Relaxed surfaces of Hf3Ru3SiP2 (P-62m)

Miller indices refer to the conventional cell with roughly a = 6.5 Å, c = 3.8 Å. A slab's termination, or an adsorbate's site, needn't be the most stable one. Unless it was free, the lattice is the bulk crystal's, which may come from another functional.

A (11-21) slab (15 Hf, 10 P, 15 Ru and 5 Si atoms), relaxed in r2SCAN with the first 15 atoms held:
45
Lattice="7.4643 0 0 -0.8619 7.4144 0 0 0 26.0364" pbc="T T F"
Si 3.827 4.298 11.175
Ru 5.472 6.145 11.185
P 2.87 0.429 12.401
P 0.095 2.901 12.401
Hf 5.427 1.262 12.588
Hf 0.627 5.536 12.588
Ru 5.472 4.066 13.008
Ru 3.407 5.905 13.008
Hf 2.652 2.978 13.251
Ru 0.783 0.879 13.636
Si 5.741 6.446 13.626
P 4.784 2.578 14.851
P 2.008 5.049 14.851
Hf 3.403 0.271 15.038
Hf -0.124 3.411 15.038
P 5.838 3.759 7.497
P 3.06 6.233 7.497
Hf 4.559 1.401 7.843
Hf 0.865 4.69 7.843
Hf 5.658 6.354 8.318
Ru 7.217 1.829 8.354
Si 2.095 2.353 8.423
Ru 0.983 7.38 8.354
Ru 3.696 4.151 8.749
P 5.708 0.79 10.04
P 0.125 5.761 10.04
Hf 6.157 3.463 10.164
Hf 2.729 6.515 10.164
Ru 3.542 1.911 10.463
Ru 1.489 3.739 10.463
Hf 0.826 0.927 10.711
Ru 6.157 0.615 15.513
Ru -0.1 6.187 15.513
Hf 4.578 5.141 15.709
Si 1.069 1.2 15.907
Ru 2.732 3.068 16.074
Hf 5.05 2.248 17.5
Hf 1.65 5.276 17.5
Ru 2.467 0.636 17.644
Ru 0.347 2.524 17.644
P 6.568 4.577 17.575
P 3.788 7.053 17.575
Hf 6.403 7.19 17.953
Ru 4.17 4.683 18.188
Si 2.55 2.864 18.587

A (20-21) slab (30 Hf, 20 P, 30 Ru and 10 Si atoms), relaxed in r2SCAN with the first 28 atoms held:
90
Lattice="6.4369 0 0 0 18.7837 0 0 0 26.2159" pbc="T T F"
Hf 1.855 1.134 11.208
P 3.218 3.459 11.239
Hf 5.074 10.526 11.208
P 0 12.851 11.239
Ru 4.841 7.604 11.986
Ru 1.622 16.996 11.986
P 0 2.357 12.734
P 3.218 11.748 12.734
Hf 5.074 4.682 12.765
Hf 1.855 14.074 12.765
Ru 4.016 2.074 13.117
Ru 0.798 6.784 13.099
Si 0 9.125 13.108
Hf 2.726 9.125 13.108
Ru 0.798 11.466 13.117
Ru 4.016 16.175 13.099
Si 3.218 18.517 13.108
Hf 5.945 18.517 13.108
Hf 1.855 4.176 13.451
P 3.218 6.501 13.482
Hf 5.074 13.568 13.451
P 0 15.893 13.482
Ru 1.622 1.254 14.23
Ru 4.841 10.646 14.23
P 0 5.398 14.977
Hf 5.074 7.723 15.008
P 3.218 14.79 14.977
Hf 1.855 17.115 15.008
Ru 4.775 1.752 7.811
P 3.227 5.913 8.196
P 6.424 15.315 8.193
Hf 5.181 17.733 8.315
Si 6.428 3.404 8.418
Hf 1.994 8.283 8.369
Si 3.177 12.749 8.468
Hf 2.727 3.27 8.685
Hf 5.869 12.711 8.72
P 3.116 0.501 8.846
Ru 0.772 0.962 8.831
Ru 0.863 5.729 8.821
Ru 4.079 15.064 8.816
P 6.413 9.953 8.854
Ru 3.972 10.401 8.856
Hf 5.103 7.607 9.005
Hf 1.882 16.961 8.992
Ru 1.589 14.016 9.735
Ru 4.821 4.689 9.751
Hf 5.085 1.718 10.42
Hf 1.884 11.098 10.405
P 3.23 8.74 10.548
P 0.01 18.129 10.536
Ru 0.791 3.686 10.799
Hf 2.685 6.094 10.846
Ru 0.799 8.423 10.834
Ru 4.022 13.08 10.81
Hf 5.898 15.492 10.844
Ru 4.015 17.803 10.825
Si 6.404 6.079 10.939
Si 3.183 15.465 10.927
Si 3.186 2.778 15.277
Si 6.401 12.176 15.289
Ru 4.017 0.434 15.381
Hf 5.903 2.763 15.37
Ru 4.01 5.172 15.417
Ru 0.797 9.839 15.391
Hf 2.68 12.149 15.372
Ru 0.804 14.561 15.405
P 0.012 0.118 15.668
P 3.228 9.513 15.68
Hf 1.866 7.14 15.796
Hf 5.102 16.543 15.811
Ru 1.603 4.169 16.465
Ru 4.808 13.625 16.481
Hf 1.885 1.251 17.211
Hf 5.1 10.68 17.224
Ru 4.082 3.128 17.395
Ru 3.991 7.895 17.385
P 6.335 8.357 17.369
Ru 0.86 12.577 17.4
Ru 0.753 17.24 17.36
P 3.195 17.689 17.362
Hf 5.946 5.588 17.531
Hf 2.651 14.931 17.496
Si 6.396 14.893 17.748
Hf 5.212 0.575 17.847
Si 3.21 5.453 17.798
Hf 1.962 9.909 17.901
P 0.009 2.944 18.019
P 3.206 12.326 18.023
Ru 1.556 7.106 18.404

A (21-31) slab (18 Hf, 12 P, 18 Ru and 6 Si atoms), relaxed in r2SCAN with the first 20 atoms held:
54
Lattice="7.4643 0 0 1.0516 9.8721 0 0 0 25.4788" pbc="T T F"
Hf 7.34 9.109 10.618
Hf 6.178 4.24 11.181
Ru 1.494 4.702 11.496
Ru 5.472 7.171 11.511
P 5.646 1.641 11.653
Ru 3.558 2.921 11.952
Si 3.827 5.38 11.96
Hf 3.513 0.1 12.241
P 2.008 9.119 12.267
Hf 0.738 1.926 12.458
Hf 8.091 6.93 13.021
Ru 3.407 7.391 13.336
Ru 7.385 9.861 13.351
P 7.559 4.33 13.494
Ru 5.472 5.61 13.793
Si 5.741 8.069 13.8
P 2.87 1.936 14.107
Hf 5.427 2.79 14.082
Hf 2.652 4.616 14.298
Hf 2.541 9.62 14.861
Hf 3.488 8.93 7.707
Ru 1.954 1.723 7.931
P 2.96 6.299 7.972
Si 7.458 0.243 8.083
Ru 6.161 9.275 8.077
Ru 0.89 7.641 8.506
P 5.753 3.9 8.592
Hf 0.833 4.764 8.677
Hf 5.547 6.578 8.735
Hf 4.305 1.609 9.306
Ru 3.548 4.477 9.607
Ru 7.087 2.069 9.658
P 4.789 8.852 9.92
Ru 1.588 0.165 10.106
Si 1.926 2.68 10.109
P 7.563 6.457 10.488
Hf 2.673 7.253 10.457
Ru 4.249 0.2 15.221
Ru 0.853 2.733 15.179
P 1.978 6.975 15.282
Si 6.632 0.897 15.48
Ru 7.439 8.332 15.65
Hf 7.269 5.376 16.041
P 4.685 4.544 16.097
Hf 4.532 7.209 16.221
Hf 3.185 2.311 16.739
Ru 5.969 2.639 16.841
Ru 2.363 5.094 16.841
Ru 0.603 0.763 17.295
P 3.833 9.576 17.305
Si 0.737 3.239 17.608
Hf 1.725 7.823 17.671
P 6.667 7.275 17.782
Hf 6.464 9.871 17.766

A (20-21) slab (15 Hf, 10 P, 15 Ru and 5 Si atoms), relaxed in r2SCAN with the first 16 atoms held:
45
Lattice="6.4369 0 0 3.2184 9.3919 0 0 0 25.4682" pbc="T T F"
Ru 1.622 1.254 11.239
P 6.437 5.398 11.986
Hf 5.074 7.723 12.017
Ru 4.016 0.433 12.351
Si 3.218 2.774 12.36
Hf 5.945 2.774 12.36
Ru 4.016 5.116 12.369
P 6.437 0.151 12.734
Hf 8.292 7.217 12.703
Ru 1.622 4.295 13.482
P 6.437 8.44 14.23
Hf 1.855 1.373 14.26
Ru 4.016 3.475 14.594
Si 3.218 5.816 14.603
Hf 5.945 5.816 14.603
Ru 4.016 8.157 14.613
P 3.243 8.962 7.458
Hf 5.218 1.934 7.623
Si 6.406 6.407 7.716
Hf 2.658 6.374 7.994
P 3.207 3.61 8.125
Ru 7.205 4.06 8.124
Ru 7.314 8.74 8.074
Hf 1.897 1.266 8.258
Ru 4.825 7.674 8.994
Hf 5.119 4.754 9.666
P 6.461 2.405 9.803
Ru 4.026 2.055 10.079
Ru 7.261 6.722 10.054
Hf 9.128 9.153 10.107
Si 6.407 9.111 10.183
Hf 1.907 4.169 10.486
P 3.238 6.527 10.527
P 6.451 3.17 14.926
Hf 5.093 0.791 15.037
Ru 8.045 7.239 15.73
Hf 1.886 4.339 16.487
Ru 0.782 1.564 16.634
P 3.126 2.023 16.618
Ru 4.098 6.237 16.692
Hf 5.958 8.653 16.776
Si 3.233 8.524 17.033
Hf 5.185 3.578 17.131
P 6.432 5.985 17.266
Ru 4.787 0.759 17.64

A (21-31) slab (18 Hf, 12 P, 18 Ru and 6 Si atoms), relaxed in r2SCAN with the first 22 atoms held:
54
Lattice="7.4643 0 0 1.0516 9.8721 0 0 0 25.7603" pbc="T T F"
Ru 5.472 5.61 10.892
Si 5.741 8.069 10.899
P 2.87 1.936 11.206
Hf 5.427 2.79 11.181
Hf 2.652 4.616 11.397
Hf 2.541 9.62 11.96
Ru 4.269 0.209 12.276
Ru 0.783 2.679 12.291
P 2.008 7.02 12.433
Si 6.602 0.887 12.739
Ru 7.385 8.3 12.732
P 4.784 4.626 13.046
Hf 7.34 5.479 13.021
Hf 4.565 7.306 13.237
Hf 3.403 2.437 13.8
Ru 6.183 2.899 14.116
Ru 2.697 5.369 14.131
P 3.922 9.71 14.273
Ru 0.783 1.118 14.572
Si 1.052 3.577 14.58
P 6.697 7.316 14.886
Hf 1.79 8.169 14.861
P 7.688 6.562 7.498
Hf 2.792 7.391 7.782
Hf 7.262 9.091 7.98
Hf 6.425 4.399 8.384
P 5.687 1.752 8.631
Ru 5.493 7.241 8.604
Ru 1.626 4.931 8.809
Si 3.988 5.305 8.851
Ru 3.647 2.983 9.199
Hf 3.566 0.164 9.352
P 2.046 9.265 9.361
Hf 0.89 2.122 9.466
Hf 8.054 6.944 10.198
Ru 6.418 0.08 10.447
Ru 3.36 7.348 10.359
P 7.559 4.339 10.67
Hf 5.427 0.133 15.093
Hf 5.187 5.068 15.713
Ru 8.031 5.568 15.916
Ru 4.53 7.949 15.891
P 4.706 2.485 16.245
Ru 2.581 3.562 16.281
Hf 2.581 0.762 16.708
Si 2.785 5.993 16.654
P 0.024 0.12 16.936
Hf 7.252 2.774 16.883
Hf 7.031 7.684 17.404
Ru 5.176 0.469 17.578
Ru 2.439 8.16 17.562
P 6.665 5.043 17.933
Ru 4.68 6.392 18.053
Si 4.641 8.704 18.399

A (21-30) slab (30 Hf, 20 P, 30 Ru and 10 Si atoms), relaxed in r2SCAN with the first 34 atoms held:
90
Lattice="7.5586 0 0 0 17.0303 0 0 0 25.5348" pbc="T T F"
Hf 0 9.588 10.822
Hf 3.779 9.588 10.822
P 1.89 15.814 11.012
P 5.669 15.814 11.012
Si 0 12.165 11.714
Si 3.779 12.165 11.714
Hf 0 3.277 12.036
Hf 3.779 3.277 12.036
Ru 1.89 13.673 12.236
Ru 5.669 13.673 12.236
Ru 1.89 0.915 12.254
Ru 5.669 0.915 12.254
Hf 0 6.597 12.284
Hf 3.779 6.597 12.284
P 1.89 8.515 12.416
P 5.669 8.515 12.416
Ru 1.89 10.958 12.759
Ru 5.669 10.958 12.759
Hf 0 15.671 12.929
Hf 3.779 15.671 12.929
P 1.89 4.866 13.119
P 5.669 4.866 13.119
Si 0 1.216 13.821
Si 3.779 1.216 13.821
Hf 0 9.36 14.143
Hf 3.779 9.36 14.143
Ru 1.89 2.725 14.343
Ru 5.669 2.725 14.343
Ru 1.89 6.997 14.361
Ru 5.669 6.997 14.361
Hf 0 12.68 14.391
Hf 3.779 12.68 14.391
P 1.89 14.597 14.523
P 5.669 14.597 14.523
Si 0 0.014 7.349
Hf 0 7.86 7.849
Hf 3.779 7.828 7.876
Ru 1.879 5.874 8.051
Ru 5.68 5.874 8.051
P 1.881 13.408 8.135
P 5.677 13.408 8.135
Ru 1.692 1.578 8.163
Ru 5.867 1.578 8.163
Hf 0 11.554 8.249
Hf 3.779 11.562 8.242
Hf 3.779 3.399 8.62
Ru 1.708 15.84 8.632
Ru 5.851 15.84 8.632
Hf 0 3.511 8.703
P 1.892 9.7 8.799
P 5.667 9.7 8.799
Si 3.779 5.909 9.649
Si 0 6.036 9.674
Hf 3.779 0.459 9.848
Hf 3.779 14.279 9.818
Hf 0 14.237 9.903
Hf 0 0.534 10.118
Ru 1.926 7.618 10.103
Ru 5.633 7.618 10.103
Ru 1.897 11.83 10.131
Ru 5.661 11.83 10.131
P 1.914 2.445 10.322
P 5.644 2.445 10.322
Ru 1.875 4.873 10.671
Ru 5.684 4.873 10.671
Ru 1.864 16.996 14.829
Ru 5.695 16.996 14.829
Hf 0 4.741 15.117
Hf 3.779 4.898 15.144
P 1.873 10.96 15.181
P 5.686 10.96 15.181
Si 0 7.221 16.275
Ru 1.707 8.909 16.348
Ru 5.852 8.909 16.348
Hf 0 15.378 16.346
Ru 1.766 13.008 16.422
Ru 5.793 13.008 16.422
Hf 3.779 15.489 16.355
Hf 0 1.721 16.532
Hf 3.779 1.749 16.513
Si 3.779 7.613 16.459
P 1.893 3.638 16.666
P 5.666 3.638 16.666
Ru 1.988 6.037 16.794
Ru 5.57 6.037 16.794
Hf 3.779 10.529 16.981
Hf 0 10.942 17.041
P 1.886 0.01 17.273
P 5.672 0.01 17.273
Si 3.779 13.116 17.571

A (11-20) slab (12 Hf, 8 P, 12 Ru and 4 Si atoms), relaxed in r2SCAN with the first 14 atoms held:
36
Lattice="3.7793 0 0 0 11.149 0 0 0 27.0028" pbc="T T F"
Si 0 0 11.211
P 1.89 3.716 11.211
P 1.89 7.433 11.211
Ru 1.89 1.382 12.009
Ru 1.89 9.767 12.009
Ru 1.89 5.574 12.833
Hf 0 3.214 13.066
Hf 0 7.935 13.066
Hf 0 0 13.937
P 1.89 1.858 14.429
Si 0 5.574 14.429
P 1.89 9.291 14.429
Ru 1.89 4.192 15.227
Ru 1.89 6.957 15.227
Hf 0 0 7.708
P 1.89 1.878 7.932
P 1.89 9.271 7.932
Si 0 5.574 8.052
Ru 1.89 4.213 8.825
Ru 1.89 6.936 8.825
Ru 1.89 0 9.639
Hf 0 2.383 9.788
Hf 0 8.766 9.788
Hf 0 5.574 10.711
Ru 1.89 0 16.085
Hf 0 2.222 16.367
Hf 0 8.927 16.367
Hf 0 5.574 17.135
P 1.89 3.72 17.579
P 1.89 7.429 17.579
Si 0 0 18.219
Ru 1.89 1.512 18.424
Ru 1.89 9.637 18.424
Ru 1.89 5.574 19.167
Hf 0 3.38 19.4
Hf 0 7.769 19.4

A (10-10) slab (9 Hf, 6 P, 9 Ru and 3 Si atoms), relaxed in r2SCAN:
27
Lattice="3.7793 0 0 0 6.4369 0 0 0 30.8709" pbc="T T F"
Hf 0 4.506 7.674
P 1.89 0.011 7.909
Ru 1.89 2.46 8.465
Hf 0 0.469 9.815
Si 0 3.141 9.902
Ru 1.89 4.826 9.865
Ru 1.89 2.423 11.262
P 1.89 0.019 11.712
Hf 0 4.596 12.214
Hf 0 1.379 13.075
P 1.89 3.241 13.579
Ru 1.89 5.658 14.055
Si 0 0.015 15.435
Ru 1.89 1.613 15.435
Hf 0 3.725 15.435
Ru 1.89 5.658 16.816
P 1.89 3.241 17.292
Hf 0 1.379 17.796
Hf 0 4.596 18.657
P 1.89 0.019 19.159
Ru 1.89 2.423 19.609
Si 0 3.141 20.969
Ru 1.89 4.826 21.006
Hf 0 0.469 21.056
Ru 1.89 2.46 22.406
P 1.89 0.011 22.962
Hf 0 4.506 23.197

A (21-30) slab (15 Hf, 10 P, 15 Ru and 5 Si atoms), relaxed in r2SCAN with the first 14 atoms held:
45
Lattice="3.7793 0 0 0 17.0303 0 0 0 24.8325" pbc="T T F"
Ru 1.89 4.876 10.652
Hf 0 9.588 10.822
P 1.89 15.814 11.012
Si 0 12.165 11.714
Hf 0 3.277 12.036
Ru 1.89 13.673 12.236
Ru 1.89 0.915 12.254
Hf 0 6.597 12.284
P 1.89 8.515 12.416
Ru 1.89 10.958 12.759
Hf 0 15.671 12.929
P 1.89 4.866 13.119
Si 0 1.216 13.821
Hf 0 9.36 14.143
Si 0 0.011 7.579
Hf 0 7.862 7.87
Ru 1.89 5.874 8.041
Ru 1.89 1.541 8.109
P 1.89 13.433 8.113
Hf 0 11.568 8.245
Hf 0 3.461 8.649
Ru 1.89 15.853 8.559
P 1.89 9.711 8.801
Si 0 5.98 9.654
Hf 0 14.244 9.864
Ru 1.89 7.619 10.098
Ru 1.89 11.846 10.125
Hf 0 0.535 10.191
P 1.89 2.457 10.291
Ru 1.89 2.744 14.318
Ru 1.89 7.026 14.348
Hf 0 12.711 14.389
P 1.89 14.633 14.541
Ru 1.89 17.008 14.834
Hf 0 4.821 15.122
P 1.89 10.964 15.138
Si 0 7.412 16.274
Ru 1.89 8.94 16.346
Ru 1.89 12.972 16.393
Hf 0 15.335 16.351
Hf 0 1.696 16.521
P 1.89 3.625 16.65
Ru 1.89 6.041 16.793
Hf 0 10.976 16.978
P 1.89 16.995 17.268
